Relaxed structures from a DFT study of a free-standing (101) film of 3 cation layers cut from anatase (I41/amd) TiO2; bare

They can include metastable forms, forms that only their symmetry keeps from distorting, and reference structures, such as a clean host or a free molecule. Many lattices were held, and may come from another functional. Learned potentials proposed many of the starting structures, and made any amorphous part.

A film (12 O and 6 Ti atoms), relaxed in r2SCAN+rVV10:
18
Lattice="3.7747 0 0 1.8873 5.1251 0 0 0 23.3" pbc="T T F"
O 3.773 3.154 7.002
O 3.773 0.12 7.674
Ti 3.773 4.74 7.897
O 1.886 1.582 8.398
Ti 3.773 1.969 8.398
O 3.773 3.78 9.388
O 3.774 1.525 10.44
Ti 3.773 3.263 11.351
O 1.887 3.658 11.39
O 1.887 0.041 11.91
Ti 3.775 0.436 11.95
O 3.773 2.174 12.86
O 1.886 5.044 13.912
Ti 3.771 1.731 14.902
O 1.884 2.118 14.902
Ti 1.885 4.084 15.403
O 3.772 3.58 15.626
O 3.771 0.546 16.298
